Relaxed structures: I4/mcm CuAl2(101) on Fd-3m ScNi2(100)

4 cells of CuAl2(101) on 4 of ScNi2(100), with [1-1-1] along [011]; the film is strained by +2.5% and −0.7% in the plane and −0.8% along its normal. The learned potential PET-MAD placed the film on the substrate, for up to three pairs of terminations. DFT then relaxed up to 6 Å on each side of the interface, with the rest of the substrate held and the rest of the film rigid, and the same atoms of each slab alone.

The interface (56 Al, 28 Cu, 56 Ni and 28 Sc atoms), relaxed in r2SCAN+rVV10:
168
Lattice="4.835 0 0 0 19.34 0 0 0 38.4" pbc="T T F"
Ni 4.834 3.244 7.367
Ni 4.834 8.079 7.367
Ni 4.834 12.914 7.367
Ni 4.834 17.749 7.367
Sc 2.417 2.343 7.822
Sc 2.417 7.178 7.822
Sc 2.417 12.013 7.822
Sc 2.417 16.848 7.822
Ni 1.175 0.001 8.68
Ni 3.652 0 8.681
Ni 1.175 4.836 8.68
Ni 3.652 4.835 8.681
Ni 1.175 9.671 8.68
Ni 3.652 9.67 8.681
Ni 1.175 14.506 8.68
Ni 3.652 14.505 8.681
Sc 4.834 2.349 9.579
Sc 4.834 7.184 9.579
Sc 4.834 12.019 9.579
Sc 4.834 16.854 9.579
Ni 2.415 1.216 10.344
Ni 2.415 3.637 10.347
Ni 2.415 6.051 10.344
Ni 2.415 8.472 10.347
Ni 2.415 10.886 10.344
Ni 2.415 13.307 10.347
Ni 2.415 15.721 10.344
Ni 2.415 18.142 10.347
Sc 0 4.809 11.224
Sc 0 9.644 11.224
Sc 0 14.479 11.224
Sc 0 19.314 11.224
Ni 1.214 2.417 12.073
Ni 3.617 2.417 12.069
Ni 1.214 7.252 12.073
Ni 3.617 7.252 12.069
Ni 1.214 12.087 12.073
Ni 3.617 12.087 12.069
Ni 1.214 16.922 12.073
Ni 3.617 16.922 12.069
Sc 2.418 0 12.912
Sc 2.418 4.835 12.912
Sc 2.418 9.67 12.912
Sc 2.418 14.505 12.912
Ni 0.019 10.866 13.747
Ni 0.001 13.296 13.748
Ni 4.821 15.723 13.733
Ni 4.82 1.22 13.772
Ni 0.012 3.639 13.782
Ni 0.01 6.052 13.784
Ni 0.009 8.458 13.76
Ni 4.821 18.141 13.757
Sc 2.378 2.422 14.643
Sc 2.452 7.229 14.648
Sc 2.445 12.094 14.6
Sc 2.374 16.936 14.619
Ni 1.201 14.537 15.403
Ni 3.611 14.524 15.408
Ni 1.178 0.006 15.487
Ni 3.591 0.004 15.463
Ni 3.647 4.831 15.499
Ni 1.235 4.877 15.524
Ni 1.22 9.618 15.491
Ni 3.626 9.661 15.457
Sc 0.052 11.97 16.201
Sc 4.776 16.956 16.238
Sc 4.776 2.467 16.295
Sc 0.046 7.362 16.337
Ni 2.378 10.865 17.15
Ni 2.365 13.317 17.084
Ni 2.369 1.217 17.193
Ni 2.41 3.632 17.242
Ni 2.502 8.485 17.219
Ni 2.413 15.728 17.153
Ni 2.375 18.133 17.227
Ni 2.534 6.054 17.26
Sc 0.057 14.52 17.794
Sc 4.76 19.337 17.922
Sc 0.072 4.926 18.014
Sc 4.656 9.7 18.297
Ni 3.795 12.227 18.537
Al 1.184 2.407 18.976
Al 1.564 7.337 19.049
Al 1.292 12.115 18.985
Al 1.214 16.901 18.963
Ni 3.617 2.369 19.085
Ni 3.988 7.226 19.088
Ni 3.634 16.851 19.082
Al 2.614 14.436 19.323
Al 2.564 4.645 19.45
Al 2.414 19.289 19.376
Cu 2.256 9.72 19.487
Cu 0.116 15.427 20.611
Cu 0.154 1.052 20.681
Al 3.404 11.701 20.673
Cu 0.794 5.856 20.849
Cu 4.35 3.671 21.207
Al 3.335 6.444 21.222
Cu 0.636 8.34 21.22
Al 2.678 1.694 21.286
Al 2.498 16.051 21.328
Al 0.95 10.812 21.355
Cu 1.693 13.435 21.447
Cu 3.564 18.32 21.368
Al 3.144 9.159 21.758
Al 1.119 18.644 21.88
Al 1.885 4.238 22.18
Al 4.09 13.916 22.247
Al 4.543 16.581 23.049
Al 0.661 1.881 23.108
Al 1.778 6.917 23.21
Al 3.031 11.486 23.241
Cu 4.25 7.518 23.329
Cu 0.688 12.264 23.405
Cu 3.19 2.685 23.466
Cu 2.122 17.176 23.472
Al 4.383 4.94 23.57
Al 3.232 0.109 23.716
Al 0.73 9.643 23.773
Al 1.929 14.561 23.778
Al 1.895 4.273 24.963
Al 3.103 9.108 24.963
Al 4.312 13.943 24.963
Al 0.686 18.778 24.963
Cu 1.942 1.693 25.291
Cu 3.151 6.528 25.291
Cu 4.359 11.363 25.291
Cu 0.733 16.198 25.291
Al 4.364 2.408 25.66
Al 0.737 7.243 25.66
Al 1.946 12.078 25.66
Al 3.155 16.913 25.66
Al 3.173 0.041 26.773
Al 4.382 4.876 26.773
Al 0.755 9.711 26.773
Al 1.964 14.546 26.773
Cu 0.758 0.715 27.13
Cu 1.967 5.55 27.13
Cu 3.176 10.385 27.13
Cu 4.384 15.22 27.13
Al 2.02 2.985 27.472
Al 3.229 7.82 27.472
Al 4.437 12.655 27.472
Al 0.811 17.49 27.472
Al 4.383 2.323 28.638
Al 0.757 7.158 28.638
Al 1.966 11.993 28.638
Al 3.175 16.828 28.638
Cu 0.737 4.574 28.981
Cu 1.946 9.409 28.981
Cu 3.155 14.244 28.981
Cu 4.364 19.079 28.981
Al 1.926 0.366 29.356
Al 3.135 5.201 29.356
Al 4.344 10.036 29.356
Al 0.717 14.871 29.356
Al 1.911 2.897 30.453
Al 3.119 7.732 30.453
Al 4.328 12.567 30.453
Al 0.702 17.402 30.453
Cu 4.34 3.527 30.887
Cu 0.714 8.362 30.887
Cu 1.923 13.197 30.887
Cu 3.131 18.032 30.887
Al 3.936 1.098 31.089
Al 0.31 5.933 31.089
Al 1.519 10.768 31.089
Al 2.728 15.603 31.089

The strained slab of I4/mcm CuAl2(101) alone (56 Al and 28 Cu atoms), relaxed in r2SCAN+rVV10:
84
Lattice="4.835 0 0 0 19.34 0 0 0 25.6" pbc="T T F"
Al 3.149 4.43 6.998
Al 4.357 9.265 6.998
Al 0.731 14.1 6.998
Al 1.94 18.935 6.998
Cu 0.751 4.593 7.265
Cu 1.96 9.428 7.265
Cu 3.168 14.263 7.265
Cu 4.377 19.098 7.265
Al 0.719 2.037 7.636
Al 1.928 6.872 7.636
Al 3.137 11.707 7.636
Al 4.346 16.542 7.636
Al 3.108 1.36 8.776
Al 4.317 6.195 8.776
Al 0.691 11.03 8.776
Al 1.9 15.865 8.776
Cu 4.298 3.607 9.124
Cu 0.671 8.442 9.124
Cu 1.88 13.277 9.124
Cu 3.089 18.112 9.124
Al 1.872 4.271 9.491
Al 3.081 9.106 9.491
Al 4.29 13.941 9.491
Al 0.663 18.776 9.491
Al 0.69 1.929 10.592
Al 1.898 6.764 10.592
Al 3.107 11.599 10.592
Al 4.316 16.434 10.592
Cu 3.115 2.609 10.971
Cu 4.324 7.444 10.971
Cu 0.698 12.279 10.971
Cu 1.906 17.114 10.971
Al 3.151 0.033 11.29
Al 4.36 4.868 11.29
Al 0.733 9.703 11.29
Al 1.942 14.538 11.29
Al 1.863 4.227 12.464
Al 3.072 9.062 12.464
Al 4.281 13.897 12.464
Al 0.654 18.732 12.464
Cu 1.91 1.646 12.792
Cu 3.119 6.481 12.792
Cu 4.328 11.316 12.792
Cu 0.702 16.151 12.792
Al 4.332 2.362 13.161
Al 0.706 7.197 13.161
Al 1.915 12.032 13.161
Al 3.123 16.867 13.161
Al 4.35 4.83 14.274
Al 0.724 9.665 14.274
Al 1.933 14.5 14.274
Al 3.142 19.335 14.274
Cu 0.727 0.668 14.631
Cu 1.936 5.503 14.631
Cu 3.144 10.338 14.631
Cu 4.353 15.173 14.631
Al 1.988 2.939 14.973
Al 3.197 7.774 14.973
Al 4.406 12.609 14.973
Al 0.78 17.444 14.973
Al 4.352 2.276 16.139
Al 0.726 7.111 16.139
Al 1.934 11.946 16.139
Al 3.143 16.781 16.139
Cu 0.706 4.527 16.482
Cu 1.915 9.362 16.482
Cu 3.123 14.197 16.482
Cu 4.332 19.032 16.482
Al 1.895 0.319 16.857
Al 3.104 5.154 16.857
Al 4.312 9.989 16.857
Al 0.686 14.824 16.857
Al 1.879 2.85 17.954
Al 3.088 7.686 17.954
Al 4.297 12.521 17.954
Al 0.671 17.356 17.954
Cu 4.309 3.481 18.388
Cu 0.682 8.316 18.388
Cu 1.891 13.151 18.388
Cu 3.1 17.985 18.388
Al 3.905 1.052 18.59
Al 0.279 5.887 18.59
Al 1.487 10.722 18.59
Al 2.696 15.557 18.59

The interface (56 Al, 28 Cu, 56 Ni and 28 Sc atoms), relaxed in r2SCAN+rVV10:
168
Lattice="4.835 0 0 0 19.34 0 0 0 38.4" pbc="T T F"
Ni 0.001 1.256 7.489
Ni 0 3.581 7.49
Ni 0.001 6.091 7.489
Ni 0 8.416 7.49
Ni 0.001 10.926 7.489
Ni 0 13.251 7.49
Ni 0.001 15.761 7.489
Ni 0 18.086 7.49
Sc 2.417 2.417 8.046
Sc 2.417 7.252 8.046
Sc 2.417 12.087 8.046
Sc 2.417 16.922 8.046
Ni 1.211 0.001 9.059
Ni 3.624 0.001 9.06
Ni 1.211 4.836 9.059
Ni 3.624 4.835 9.06
Ni 1.211 9.671 9.059
Ni 3.624 9.671 9.06
Ni 1.211 14.506 9.059
Ni 3.624 14.506 9.06
Sc 0.001 2.417 9.836
Sc 0.001 7.252 9.836
Sc 0.001 12.087 9.836
Sc 0.001 16.922 9.836
Ni 2.419 1.217 10.713
Ni 2.418 3.616 10.712
Ni 2.419 6.052 10.713
Ni 2.418 8.451 10.712
Ni 2.419 10.887 10.713
Ni 2.418 13.286 10.712
Ni 2.419 15.722 10.713
Ni 2.418 18.121 10.712
Sc 0.001 -0.001 11.546
Sc 0.001 4.835 11.546
Sc 0.001 9.67 11.546
Sc 0.001 14.505 11.546
Ni 1.209 2.418 12.41
Ni 3.626 2.418 12.41
Ni 1.209 7.253 12.41
Ni 3.626 7.253 12.41
Ni 1.209 12.088 12.41
Ni 3.626 12.088 12.41
Ni 1.209 16.922 12.41
Ni 3.626 16.922 12.41
Sc 2.436 0.003 13.267
Sc 2.438 4.844 13.255
Sc 2.407 9.663 13.264
Sc 2.394 14.51 13.254
Ni 0.044 1.201 14.114
Ni 0.05 3.629 14.119
Ni 0.053 6.042 14.107
Ni 4.795 8.457 14.109
Ni 4.804 10.867 14.111
Ni 4.779 13.297 14.107
Ni 4.779 15.712 14.105
Ni 0.048 18.129 14.112
Sc 2.52 2.438 14.957
Sc 2.417 7.248 14.977
Sc 2.32 12.087 14.952
Sc 2.409 16.925 14.967
Ni 1.318 0.011 15.833
Ni 1.334 4.824 15.822
Ni 3.741 4.881 15.827
Ni 1.156 9.625 15.822
Ni 3.561 9.676 15.841
Ni 1.071 14.536 15.821
Ni 3.471 14.495 15.793
Ni 3.73 19.308 15.836
Sc 0.13 2.374 16.597
Sc 4.827 7.277 16.608
Sc 4.712 12.049 16.564
Sc 4.828 16.931 16.615
Ni 2.649 1.22 17.514
Ni 2.667 3.661 17.541
Ni 2.23 10.843 17.549
Ni 2.161 13.279 17.51
Ni 2.5 6.043 17.582
Ni 2.387 8.461 17.582
Ni 2.286 15.724 17.576
Ni 2.516 18.125 17.572
Sc 4.476 14.484 18.202
Sc 0.233 4.826 18.27
Sc 4.757 9.69 18.361
Sc 0.372 19.264 18.375
Al 1.594 2.478 19.231
Al 1.255 7.22 19.319
Al 3.207 12.047 19.256
Cu 4.04 2.474 19.4
Cu 3.676 7.267 19.409
Cu 0.772 12.143 19.38
Cu 1.005 16.681 19.443
Al 3.451 16.988 19.446
Al 2.888 0.32 19.741
Al 1.949 14.352 19.739
Al 2.787 4.849 19.912
Al 2.356 9.551 19.924
Al 4.271 13.597 21.127
Al 0.503 3.806 21.188
Al 0.01 8.73 21.194
Cu 0.822 1.242 21.25
Cu 4.736 6.181 21.318
Cu 3.822 11.01 21.355
Al 1.647 18.205 21.352
Cu 2.428 15.875 21.517
Al 3.259 2.112 21.841
Al 2.367 6.949 21.849
Al 1.41 11.672 21.808
Al 4.791 16.38 21.825
Al 3.475 4.583 22.983
Al 2.433 9.368 22.966
Al 1.27 14.128 23.03
Al 4.599 19.048 22.991
Cu 2.227 0.342 23.289
Cu 1.075 5.176 23.271
Cu 0 10.018 23.321
Cu 3.635 14.78 23.291
Al 1.039 2.563 23.609
Al 4.729 7.422 23.622
Al 3.572 12.223 23.595
Al 2.329 17.052 23.725
Al 3.592 1.932 24.834
Al 2.384 6.767 24.834
Al 1.175 11.602 24.834
Al 4.801 16.437 24.834
Cu 2.337 4.187 25.162
Cu 1.128 9.022 25.162
Cu 4.754 13.857 25.162
Cu 3.545 18.692 25.162
Al 1.124 0.067 25.531
Al 4.75 4.902 25.531
Al 3.541 9.738 25.531
Al 2.332 14.573 25.531
Al 1.105 2.535 26.644
Al 4.732 7.37 26.644
Al 3.523 12.205 26.644
Al 2.314 17.04 26.644
Cu 3.52 3.209 27.001
Cu 2.311 8.044 27.001
Cu 1.103 12.879 27.001
Cu 4.729 17.714 27.001
Al 3.467 0.644 27.343
Al 2.258 5.479 27.343
Al 1.05 10.315 27.343
Al 4.676 15.15 27.343
Al 4.73 4.817 28.509
Al 3.521 9.652 28.509
Al 2.312 14.487 28.509
Al 1.104 19.322 28.509
Cu 4.75 2.233 28.852
Cu 3.541 7.068 28.852
Cu 2.332 11.903 28.852
Cu 1.124 16.738 28.852
Al 2.352 2.86 29.227
Al 1.143 7.695 29.227
Al 4.77 12.53 29.227
Al 3.561 17.365 29.227
Al 3.576 0.556 30.324
Al 2.368 5.391 30.324
Al 1.159 10.226 30.324
Al 4.785 15.061 30.324
Cu 1.147 1.186 30.758
Cu 4.773 6.021 30.758
Cu 3.564 10.856 30.758
Cu 2.356 15.691 30.758
Al 0.342 3.592 30.96
Al 3.968 8.428 30.96
Al 2.76 13.263 30.96
Al 1.551 18.098 30.96

The interface (56 Al, 28 Cu, 56 Ni and 28 Sc atoms), relaxed in r2SCAN+rVV10:
168
Lattice="4.835 0 0 0 19.34 0 0 0 38.4" pbc="T T F"
Sc 2.417 4.831 7.242
Sc 2.417 9.666 7.242
Sc 2.417 14.501 7.242
Sc 2.417 19.336 7.242
Ni 0.003 1.257 8.041
Ni 0.004 3.576 8.043
Ni 0.003 6.092 8.041
Ni 0.004 8.411 8.043
Ni 0.003 10.927 8.041
Ni 0.004 13.246 8.043
Ni 0.003 15.762 8.041
Ni 0.004 18.081 8.043
Sc 2.417 2.415 8.957
Sc 2.417 7.25 8.957
Sc 2.417 12.085 8.957
Sc 2.417 16.92 8.957
Ni 1.211 0 9.668
Ni 3.619 0 9.665
Ni 1.211 4.835 9.668
Ni 3.619 4.835 9.665
Ni 1.211 9.67 9.668
Ni 3.619 9.67 9.665
Ni 1.211 14.505 9.668
Ni 3.619 14.505 9.665
Sc 0 2.418 10.595
Sc 0 7.253 10.595
Sc 0 12.088 10.595
Sc 0 16.923 10.595
Ni 2.419 1.202 11.405
Ni 2.419 3.632 11.405
Ni 2.419 6.037 11.405
Ni 2.419 8.467 11.405
Ni 2.419 10.872 11.405
Ni 2.419 13.302 11.405
Ni 2.419 15.707 11.405
Ni 2.419 18.137 11.405
Sc 0 0.001 12.271
Sc 0 4.836 12.271
Sc 0 9.671 12.271
Sc 0 14.506 12.271
Ni 1.191 2.431 13.119
Ni 3.604 2.434 13.125
Ni 1.223 7.219 13.117
Ni 3.636 7.247 13.113
Ni 1.23 12.06 13.092
Ni 3.64 12.056 13.089
Ni 3.616 16.943 13.106
Ni 1.204 16.963 13.095
Sc 2.404 0.058 14
Sc 2.41 4.835 14.01
Sc 2.439 9.602 13.988
Sc 2.426 14.5 13.968
Ni 0.028 13.282 14.74
Ni 0.019 15.714 14.75
Ni 4.789 1.238 14.832
Ni 4.801 3.641 14.842
Ni 4.821 6.038 14.835
Ni 0.067 8.435 14.807
Ni 0.044 10.844 14.799
Ni 4.792 18.167 14.821
Sc 2.484 12.046 15.614
Sc 2.356 16.955 15.612
Sc 2.301 2.426 15.741
Sc 2.496 7.226 15.764
Ni 1.228 14.448 16.448
Ni 3.667 14.503 16.406
Ni 1.295 9.641 16.528
Ni 3.716 9.596 16.51
Ni 1.147 0.051 16.553
Ni 3.572 0.076 16.565
Ni 3.603 4.811 16.594
Ni 1.18 4.886 16.552
Sc 0.082 12.074 17.274
Sc 4.747 16.882 17.252
Sc 0.102 7.262 17.412
Sc 4.668 2.489 17.469
Ni 2.391 15.665 18.049
Ni 2.58 13.302 18.09
Ni 2.222 3.609 18.241
Ni 2.589 10.835 18.163
Ni 2.334 18.131 18.178
Ni 2.498 5.986 18.336
Ni 2.522 8.509 18.344
Ni 2.29 1.215 18.39
Al 0.159 9.685 18.928
Al 4.69 14.466 18.892
Al 4.737 19.308 18.879
Al 0.227 4.944 19.023
Al 1.58 12.127 19.786
Al 1.185 16.698 19.757
Cu 3.6 16.856 19.848
Cu 3.993 11.94 19.89
Cu 0.675 2.52 19.98
Cu 1.173 7.324 20.037
Al 3.627 7.252 20.013
Al 3.083 3.38 20.448
Al 2.292 19.112 20.378
Al 2.565 9.666 20.575
Cu 3.79 1.29 21.535
Cu 2.377 5.681 21.483
Al 4.768 18.301 21.547
Al 0.33 13.419 21.59
Cu 0.673 10.905 21.713
Cu 4.732 15.787 21.686
Al 2.348 16.482 22.129
Al 1.325 1.817 22.219
Al 0.058 6.517 22.165
Al 3.136 11.759 22.238
Al 4.567 9.109 23.124
Al 1.15 4.299 23.22
Al 3.407 14.259 23.303
Al 2.353 18.887 23.251
Cu 2.148 9.843 23.442
Cu 3.52 5.012 23.524
Cu 4.718 0.25 23.598
Al 2.298 7.275 23.643
Cu 1.025 14.764 23.562
Al 3.492 2.484 23.79
Al 4.644 16.993 23.943
Al 0.96 12.121 23.96
Al 1.085 1.825 25.065
Al 4.711 6.66 25.065
Al 3.502 11.495 25.065
Al 2.293 16.33 25.065
Cu 4.664 4.08 25.393
Cu 3.455 8.915 25.393
Cu 2.246 13.75 25.393
Cu 1.037 18.585 25.393
Al 2.242 4.795 25.762
Al 1.033 9.63 25.762
Al 4.659 14.465 25.762
Al 3.451 19.3 25.762
Al 3.433 2.428 26.875
Al 2.224 7.263 26.875
Al 1.015 12.098 26.875
Al 4.641 16.933 26.875
Cu 1.012 3.102 27.232
Cu 4.638 7.937 27.232
Cu 3.43 12.772 27.232
Cu 2.221 17.607 27.232
Al 0.959 0.537 27.574
Al 4.585 5.372 27.574
Al 3.377 10.207 27.574
Al 2.168 15.042 27.574
Al 2.222 4.71 28.74
Al 1.013 9.545 28.74
Al 4.64 14.38 28.74
Al 3.431 19.215 28.74
Cu 2.242 2.126 29.083
Cu 1.033 6.961 29.083
Cu 4.659 11.796 29.083
Cu 3.451 16.631 29.083
Al 4.679 2.753 29.458
Al 3.47 7.588 29.458
Al 2.262 12.423 29.458
Al 1.053 17.258 29.458
Al 1.069 0.449 30.555
Al 4.695 5.284 30.555
Al 3.486 10.119 30.555
Al 2.277 14.954 30.555
Cu 3.474 1.079 30.989
Cu 2.265 5.914 30.989
Cu 1.056 10.749 30.989
Cu 4.683 15.584 30.989
Al 2.669 3.485 31.191
Al 1.46 8.32 31.191
Al 0.252 13.155 31.191
Al 3.878 17.99 31.191
